Relaxed structures from a DFT study of interstitial Fe at the perfect screw dislocation in Si (Fd-3m)

They can include metastable forms and reference structures, such as a clean host or a free molecule. Learned potentials proposed many of the starting structures, and made any amorphous part.

The defect in the dipole's cell (FeSi576, net moment 2 μB), relaxed in r2SCAN:
577
Lattice="20.3435 -18.8596 1.9249 19.8426 18.8596 -1.9245 0 0 15.3992" pbc="T T T"
Si 28.886 9.819 -0.954
Si 13.284 8.966 -0.691
Si 26.652 9.076 -0.729
Si 13.278 6.61 -0.625
Si 15.504 9.77 -0.552
Si 24.411 13.012 -0.574
Si 17.762 5.875 -0.459
Si 24.431 5.929 -0.525
Si 19.972 9.039 -0.491
Si 22.193 9.846 -0.532
Si 15.505 12.127 -0.522
Si 22.188 12.204 -0.484
Si 19.979 6.683 -0.447
Si 17.723 12.931 -0.446
Si 17.789 3.521 -0.317
Si 17.704 15.286 -0.316
Si 19.914 16.104 -0.294
Si 15.734 0.363 -0.026
Si 39.065 0.384 0.004
Si 19.854 18.455 -0.049
Si 13.569 -0.454 0.05
Si 5.598 0.444 0.079
Si 24.644 -3.506 0.397
Si 13.503 -2.813 0.36
Si 28.777 0.455 0.427
Si 5.488 2.788 0.357
Si 34.551 3.463 0.387
Si 26.864 -2.695 0.54
Si 11.319 -3.702 0.644
Si 32.32 2.759 0.589
Si 7.719 3.511 0.607
Si 11.306 -6.021 0.719
Si 7.711 5.886 0.703
Si 29.145 -6.664 0.839
Si 29.997 6.668 0.858
Si 30.014 9.028 0.921
Si 9.053 -6.683 1.045
Si 9.926 6.655 1.05
Si 9.926 9.019 0.97
Si 31.36 -5.887 1.178
Si 27.745 5.996 1.182
Si 12.161 9.765 1.188
Si 25.542 9.854 1.243
Si 31.359 -3.507 1.276
Si 27.69 3.672 1.285
Si 14.409 5.843 1.346
Si 25.543 12.217 1.302
Si 6.764 -2.662 1.378
Si 12.204 2.678 1.351
Si 16.631 6.643 1.441
Si 23.318 6.709 1.411
Si 16.626 9 1.389
Si 23.316 9.067 1.376
Si 18.846 9.805 1.433
Si 14.38 12.914 1.389
Si 4.545 -3.485 1.499
Si 33.595 -2.791 1.519
Si 14.424 3.485 1.494
Si 21.1 5.903 1.486
Si 18.84 12.16 1.474
Si 21.057 12.968 1.464
Si 10.286 -0.549 1.603
Si 18.912 2.734 1.641
Si 25.521 2.791 1.558
Si 21.122 3.547 1.621
Si 21.031 15.321 1.602
Si 33.509 -0.439 1.822
Si 23.328 -0.386 1.928
Si 2.2 0.417 1.904
Si 12.405 0.354 1.884
Si 18.986 0.383 1.907
Si 25.491 0.432 1.862
Si 35.729 0.36 1.917
Si 16.78 -0.434 1.956
Si 6.678 -0.338 2.026
Si 19.163 -16.124 2.178
Si 21.372 -15.306 2.199
Si 21.277 -3.542 2.211
Si 16.83 -2.787 2.187
Si 21.348 -12.951 2.331
Si 19.087 -6.702 2.339
Si 21.305 -5.896 2.35
Si 14.618 -3.591 2.291
Si 23.487 -2.727 2.258
Si 35.672 2.701 2.269
Si 4.363 3.577 2.283
Si 16.879 -12.221 2.371
Si 23.566 -12.146 2.407
Si 16.874 -9.863 2.423
Si 23.566 -9.789 2.44
Si 19.096 -9.058 2.381
Si 14.629 -5.947 2.42
Si 14.656 -13.03 2.463
Si 25.79 -6.625 2.515
Si 10.154 -2.773 2.512
Si 12.409 -9.095 2.623
Si 25.786 -8.981 2.578
Si 12.414 -6.745 2.63
Si 28.039 -3.488 2.586
Si 31.125 3.545 2.593
Si 28.027 -5.857 2.703
Si 8.815 2.869 2.654
Si 31.133 5.89 2.726
Si 28.778 0.538 2.899
Si 8.711 0.563 2.93
Si 28.888 9.831 2.904
Si 7.933 -5.864 3.037
Si 11.059 5.85 3.043
Si 32.508 -6.742 3.101
Si 28.891 2.862 3.099
Si 26.657 9.08 3.149
Si 7.946 -3.496 3.154
Si 30.249 -2.764 3.224
Si 11.062 3.483 3.183
Si 13.283 6.634 3.229
Si 26.651 6.724 3.164
Si 13.278 8.996 3.162
Si 24.43 5.934 3.336
Si 15.504 9.779 3.296
Si 22.19 9.839 3.315
Si 15.499 12.136 3.324
Si 24.408 13.001 3.265
Si 34.715 -3.588 3.44
Si 17.755 5.866 3.388
Si 19.974 6.676 3.4
Si 19.97 9.032 3.356
Si 22.187 12.196 3.363
Si 17.718 12.938 3.405
Si 36.929 -2.787 3.549
Si 3.396 -2.717 3.481
Si 15.562 2.696 3.476
Si 17.778 3.51 3.529
Si 24.428 3.58 3.478
Si 17.698 15.294 3.536
Si 22.226 2.766 3.576
Si 19.909 16.107 3.561
Si 3.244 -0.377 3.818
Si 36.892 -0.434 3.788
Si 26.739 -0.347 3.752
Si 15.605 0.354 3.831
Si 22.281 0.416 3.838
Si 32.492 0.372 3.85
Si 39.094 0.385 3.835
Si 19.842 18.457 3.829
Si 13.38 -0.461 3.932
Si 20.094 -0.405 3.863
Si 5.409 0.438 3.897
Si 22.498 -16.093 4.098
Si 18.042 -15.344 4.138
Si 17.949 -3.572 4.128
Si 20.16 -2.757 4.107
Si 24.631 -3.491 4.246
Si 13.489 -2.805 4.209
Si 30.388 -0.556 4.173
Si 5.476 2.796 4.207
Si 34.52 3.489 4.246
Si 18.008 -12.988 4.275
Si 24.688 -12.929 4.334
Si 20.228 -12.18 4.266
Si 20.22 -9.823 4.308
Si 15.753 -6.728 4.333
Si 22.436 -6.66 4.3
Si 17.971 -5.926 4.258
Si 13.534 -12.241 4.437
Si 15.755 -9.084 4.364
Si 22.442 -9.018 4.35
Si 24.658 -5.852 4.396
Si 26.85 -2.673 4.369
Si 32.292 2.694 4.389
Si 26.911 -12.148 4.506
Si 13.537 -9.888 4.502
Si 26.911 -9.793 4.519
Si 11.258 -3.527 4.458
Si 7.66 3.686 4.493
Si 11.264 -5.902 4.555
Si 7.67 6.005 4.568
Si 29.147 -6.683 4.692
Si 30.004 6.678 4.71
Si 29.14 -9.042 4.765
Si 9.93 9.025 4.821
Si 30.012 9.035 4.777
Si 9.048 -6.666 4.903
Si 9.922 6.667 4.895
Si 31.401 -6.021 5.014
Si 27.793 5.895 5.041
Si 31.414 -3.702 5.085
Si 27.798 3.52 5.137
Si 12.16 9.771 5.064
Si 25.527 9.877 5.092
Si 6.773 -2.694 5.198
Si 12.213 2.648 5.228
Si 14.407 5.83 5.193
Si 16.627 8.995 5.234
Si 23.309 9.07 5.228
Si 25.529 12.23 5.156
Si 14.384 12.912 5.245
Si 4.552 -3.502 5.337
Si 14.432 3.468 5.347
Si 21.092 5.907 5.336
Si 16.63 6.637 5.289
Si 23.309 6.713 5.264
Si 18.848 9.803 5.28
Si 18.844 12.16 5.319
Si 21.064 12.971 5.311
Si 33.598 -2.807 5.368
Si 25.569 2.789 5.394
Si 21.043 15.328 5.447
Si 8.692 0.533 5.451
Si 18.899 2.735 5.491
Si 21.107 3.552 5.475
Si 6.573 -0.37 5.731
Si 33.664 -0.445 5.68
Si 18.964 0.383 5.736
Si 25.661 0.443 5.683
Si 16.775 -0.436 5.761
Si 23.444 -0.374 5.771
Si 2.203 0.416 5.804
Si 35.832 0.361 5.764
Si 12.302 0.323 5.878
Si 19.174 -16.125 6.024
Si 21.383 -15.313 6.046
Si 16.823 -2.786 6.028
Si 14.613 -3.595 6.136
Si 21.285 -3.532 6.066
Si 23.5 -2.717 6.117
Si 35.678 2.702 6.1
Si 4.364 3.576 6.138
Si 21.355 -12.957 6.179
Si 16.883 -12.212 6.224
Si 19.098 -9.052 6.233
Si 19.091 -6.696 6.193
Si 21.31 -5.888 6.202
Si 14.661 -13.014 6.324
Si 23.573 -12.154 6.257
Si 16.877 -9.855 6.275
Si 23.565 -9.798 6.289
Si 14.63 -5.949 6.262
Si 12.405 -9.087 6.447
Si 25.792 -9.015 6.421
Si 12.407 -6.731 6.433
Si 25.785 -6.654 6.358
Si 28.008 -3.505 6.408
Si 8.822 2.755 6.361
Si 31.123 3.486 6.437
Si 28.011 -5.87 6.546
Si 10.164 -2.882 6.505
Si 31.133 5.856 6.56
Si 30.37 -0.585 6.677
Si 10.267 -0.577 6.782
Si 28.885 9.827 6.754
Si 7.916 -5.86 6.896
Si 30.259 -2.894 6.929
Si 11.041 5.845 6.886
Si 32.507 -6.736 6.997
Si 7.916 -3.495 7.033
Si 11.029 3.477 7.005
Si 26.647 6.732 6.966
Si 13.285 8.961 7.007
Si 26.652 9.081 6.971
Si 28.911 2.764 7.075
Si 13.279 6.607 7.074
Si 15.505 9.765 7.143
Si 24.41 13.015 7.126
Si 17.76 5.875 7.241
Si 24.433 5.931 7.176
Si 19.971 9.04 7.209
Si 22.192 9.847 7.168
Si 15.508 12.12 7.169
Si 22.188 12.205 7.216
Si 34.713 -3.593 7.29
Si 3.416 -2.718 7.322
Si 15.577 2.705 7.337
Si 24.447 3.576 7.313
Si 19.978 6.683 7.254
Si 17.724 12.93 7.252
Si 36.924 -2.786 7.406
Si 22.235 2.768 7.412
Si 17.787 3.521 7.386
Si 17.706 15.285 7.38
Si 19.916 16.104 7.404
Si 32.403 0.321 7.565
Si 22.277 0.415 7.646
Si 19.856 18.455 7.65
Si 3.377 -0.375 7.678
Si 20.074 -0.404 7.692
Si 26.656 -0.372 7.712
Si 36.88 -0.437 7.675
Si 15.734 0.363 7.675
Si 39.068 0.385 7.704
Si 13.57 -0.453 7.751
Si 5.6 0.444 7.779
Si 22.498 -16.09 7.958
Si 18.046 -15.338 7.979
Si 17.941 -3.566 7.975
Si 20.152 -2.754 7.954
Si 28.775 0.539 7.97
Si 18.015 -12.985 8.122
Si 20.233 -12.179 8.111
Si 22.436 -6.663 8.149
Si 17.964 -5.922 8.107
Si 24.641 -3.505 8.097
Si 13.504 -2.812 8.061
Si 5.489 2.788 8.057
Si 34.531 3.47 8.083
Si 24.691 -12.929 8.194
Si 20.223 -9.824 8.156
Si 15.751 -9.083 8.215
Si 22.443 -9.019 8.198
Si 15.745 -6.726 8.184
Si 24.659 -5.863 8.242
Si 26.861 -2.697 8.238
Si 32.311 2.648 8.208
Si 13.524 -12.229 8.288
Si 13.523 -9.865 8.35
Si 11.319 -3.701 8.345
Si 7.72 3.51 8.307
Si 26.905 -12.129 8.404
Si 26.908 -9.779 8.396
Si 11.306 -6.019 8.42
Si 7.71 5.884 8.403
Si 29.144 -6.675 8.538
Si 29.144 -9.038 8.617
Si 30.014 6.673 8.552
Si 30.02 9.033 8.624
Si 9.052 -6.676 8.749
Si 9.925 6.652 8.75
Si 9.925 9.015 8.67
Si 31.365 -5.92 8.875
Si 27.762 6.009 8.874
Si 12.162 9.753 8.889
Si 25.54 9.859 8.94
Si 31.363 -3.552 8.958
Si 27.758 3.689 8.954
Si 14.408 5.844 9.047
Si 25.542 12.222 9.001
Si 6.764 -2.661 9.077
Si 12.202 2.678 9.051
Si 16.63 6.644 9.141
Si 23.318 6.712 9.11
Si 16.625 9 9.088
Si 23.315 9.069 9.076
Si 18.845 9.805 9.133
Si 14.386 12.893 9.081
Si 4.545 -3.483 9.199
Si 33.589 -2.812 9.218
Si 25.57 2.798 9.24
Si 14.422 3.486 9.195
Si 21.1 5.905 9.186
Si 18.839 12.16 9.173
Si 21.056 12.969 9.164
Si 10.286 -0.548 9.303
Si 18.914 2.735 9.343
Si 21.125 3.548 9.323
Si 21.03 15.322 9.302
Si 33.489 -0.466 9.503
Si 23.334 -0.38 9.624
Si 2.202 0.417 9.603
Si 12.404 0.354 9.585
Si 18.987 0.385 9.612
Si 25.499 0.438 9.551
Si 35.712 0.353 9.603
Si 16.781 -0.432 9.659
Si 6.678 -0.336 9.726
Si 19.17 -16.122 9.87
Si 21.378 -15.305 9.895
Si 21.279 -3.539 9.911
Si 16.831 -2.785 9.888
Si 35.684 2.699 9.942
Si 21.35 -12.95 10.03
Si 19.088 -6.701 10.039
Si 21.307 -5.893 10.05
Si 14.619 -3.59 9.991
Si 23.489 -2.722 9.958
Si 4.363 3.576 9.983
Si 16.883 -12.221 10.071
Si 23.567 -12.147 10.107
Si 16.875 -9.862 10.123
Si 23.565 -9.79 10.14
Si 19.097 -9.057 10.081
Si 14.632 -5.944 10.121
Si 14.659 -13.026 10.162
Si 25.788 -6.63 10.213
Si 10.155 -2.771 10.212
Si 12.413 -9.089 10.323
Si 25.784 -8.984 10.277
Si 12.416 -6.741 10.331
Si 28.035 -3.502 10.277
Si 31.168 3.481 10.257
Si 28.024 -5.868 10.4
Si 8.814 2.87 10.355
Si 31.154 5.848 10.399
Si 28.794 0.566 10.474
Si 8.712 0.564 10.632
Si 28.89 9.837 10.6
Si 7.932 -5.858 10.738
Si 11.058 5.85 10.744
Si 32.511 -6.758 10.802
Si 28.922 2.867 10.789
Si 26.658 9.086 10.843
Si 7.946 -3.491 10.855
Si 30.252 -2.801 10.888
Si 11.061 3.484 10.884
Si 13.283 6.634 10.932
Si 26.653 6.733 10.851
Si 13.277 8.996 10.866
Si 24.435 5.937 11.031
Si 15.504 9.777 10.998
Si 22.189 9.84 11.015
Si 15.499 12.132 11.026
Si 24.407 13.002 10.966
Si 34.725 -3.617 11.123
Si 17.755 5.868 11.089
Si 19.974 6.677 11.1
Si 19.969 9.033 11.056
Si 22.186 12.197 11.063
Si 17.718 12.938 11.105
Si 36.93 -2.793 11.244
Si 3.396 -2.716 11.181
Si 15.562 2.697 11.176
Si 17.778 3.512 11.229
Si 24.457 3.582 11.163
Si 17.697 15.293 11.235
Si 22.247 2.769 11.269
Si 19.907 16.107 11.261
Si 26.775 -0.336 11.417
Si 3.244 -0.376 11.519
Si 36.886 -0.439 11.476
Si 32.5 0.34 11.543
Si 15.605 0.355 11.533
Si 22.297 0.419 11.54
Si 39.089 0.382 11.529
Si 19.837 18.457 11.526
Si 13.38 -0.46 11.632
Si 20.105 -0.401 11.565
Si 5.409 0.439 11.597
Si 30.369 -0.58 11.748
Si 22.497 -16.093 11.798
Si 18.05 -15.345 11.826
Si 17.953 -3.569 11.828
Si 20.164 -2.753 11.807
Si 24.642 -3.484 11.943
Si 13.49 -2.804 11.909
Si 5.474 2.797 11.908
Si 34.563 3.484 11.922
Si 18.01 -12.989 11.973
Si 24.688 -12.93 12.034
Si 20.229 -12.179 11.965
Si 20.222 -9.821 12.007
Si 15.756 -6.727 12.033
Si 22.439 -6.656 11.999
Si 17.974 -5.924 11.958
Si 13.541 -12.242 12.133
Si 15.758 -9.084 12.064
Si 22.444 -9.016 12.05
Si 24.662 -5.847 12.095
Si 26.863 -2.663 12.06
Si 32.362 2.675 12.057
Si 26.91 -12.149 12.206
Si 13.539 -9.889 12.201
Si 26.909 -9.795 12.219
Si 11.259 -3.525 12.158
Si 7.659 3.688 12.194
Si 11.266 -5.9 12.255
Si 7.67 6.006 12.269
Si 29.144 -6.687 12.392
Si 30.011 6.667 12.382
Si 29.138 -9.044 12.465
Si 9.929 9.028 12.522
Si 30.017 9.027 12.464
Si 9.049 -6.661 12.602
Si 9.922 6.669 12.595
Si 31.398 -6.03 12.71
Si 27.793 5.915 12.726
Si 31.412 -3.712 12.773
Si 27.817 3.551 12.816
Si 12.158 9.778 12.767
Si 25.528 9.875 12.791
Si 6.772 -2.692 12.899
Si 12.213 2.649 12.928
Si 14.408 5.831 12.895
Si 16.626 8.998 12.938
Si 23.31 9.068 12.926
Si 25.53 12.229 12.855
Si 14.384 12.908 12.95
Si 4.552 -3.501 13.037
Si 33.611 -2.859 13.048
Si 14.432 3.469 13.048
Si 21.094 5.907 13.034
Si 16.63 6.639 12.991
Si 23.311 6.712 12.96
Si 18.848 9.804 12.981
Si 18.843 12.161 13.02
Si 21.063 12.972 13.012
Si 25.588 2.802 13.091
Si 21.041 15.328 13.148
Si 8.692 0.533 13.152
Si 18.905 2.736 13.187
Si 21.115 3.552 13.166
Si 33.673 -0.519 13.348
Si 6.573 -0.369 13.431
Si 18.968 0.384 13.434
Si 25.705 0.457 13.365
Si 16.779 -0.435 13.46
Si 23.477 -0.367 13.469
Si 35.826 0.341 13.456
Si 2.2 0.416 13.503
Si 12.301 0.323 13.578
Si 19.169 -16.128 13.721
Si 21.379 -15.315 13.745
Si 16.825 -2.786 13.728
Si 14.615 -3.595 13.835
Si 21.293 -3.527 13.765
Si 23.51 -2.712 13.815
Si 35.678 2.683 13.794
Si 4.36 3.576 13.839
Si 21.354 -12.958 13.879
Si 16.885 -12.213 13.924
Si 19.1 -9.05 13.933
Si 19.094 -6.693 13.892
Si 21.314 -5.884 13.902
Si 14.664 -13.018 14.021
Si 23.572 -12.154 13.957
Si 16.879 -9.855 13.975
Si 23.565 -9.798 13.989
Si 14.631 -5.949 13.961
Si 12.408 -9.089 14.145
Si 25.792 -9.015 14.121
Si 12.408 -6.732 14.132
Si 25.785 -6.653 14.058
Si 28.009 -3.501 14.106
Si 8.822 2.756 14.061
Si 31.218 3.536 14.065
Si 28.009 -5.867 14.246
Si 10.164 -2.883 14.205
Si 30.294 -0.614 14.221
Si 31.12 5.876 14.255
Si 10.267 -0.577 14.482
Si 7.916 -5.86 14.595
Si 30.265 -2.889 14.618
Si 11.041 5.847 14.586
Si 32.502 -6.726 14.702
Si 7.916 -3.495 14.733
Si 11.03 3.479 14.705
Si 26.646 6.727 14.665
Si 28.821 2.815 14.798
Si 34.713 -3.599 14.995
Si 3.415 -2.718 15.023
Fe 30.638 1.51 15.016
Si 15.58 2.704 15.034
Si 24.443 3.574 15.008
Si 36.923 -2.789 15.107
Si 22.233 2.767 15.107
Si 32.482 0.246 15.235
Si 22.289 0.414 15.34
Si 3.375 -0.375 15.377
Si 20.082 -0.404 15.388
Si 26.659 -0.364 15.421
Si 36.876 -0.439 15.375
Si 22.493 -16.09 15.659
Si 18.043 -15.347 15.682
Si 17.943 -3.565 15.674
Si 20.155 -2.754 15.652
Si 18.011 -12.99 15.822
Si 20.229 -12.182 15.812
Si 22.437 -6.664 15.849
Si 17.965 -5.922 15.806
Si 24.691 -12.927 15.894
Si 20.222 -9.826 15.855
Si 15.752 -9.082 15.915
Si 22.443 -9.02 15.898
Si 15.746 -6.725 15.884
Si 24.659 -5.864 15.942
Si 13.523 -12.233 15.987
Si 13.524 -9.867 16.049
Si 26.906 -12.126 16.104
Si 26.909 -9.774 16.096
Si 29.145 -9.029 16.317
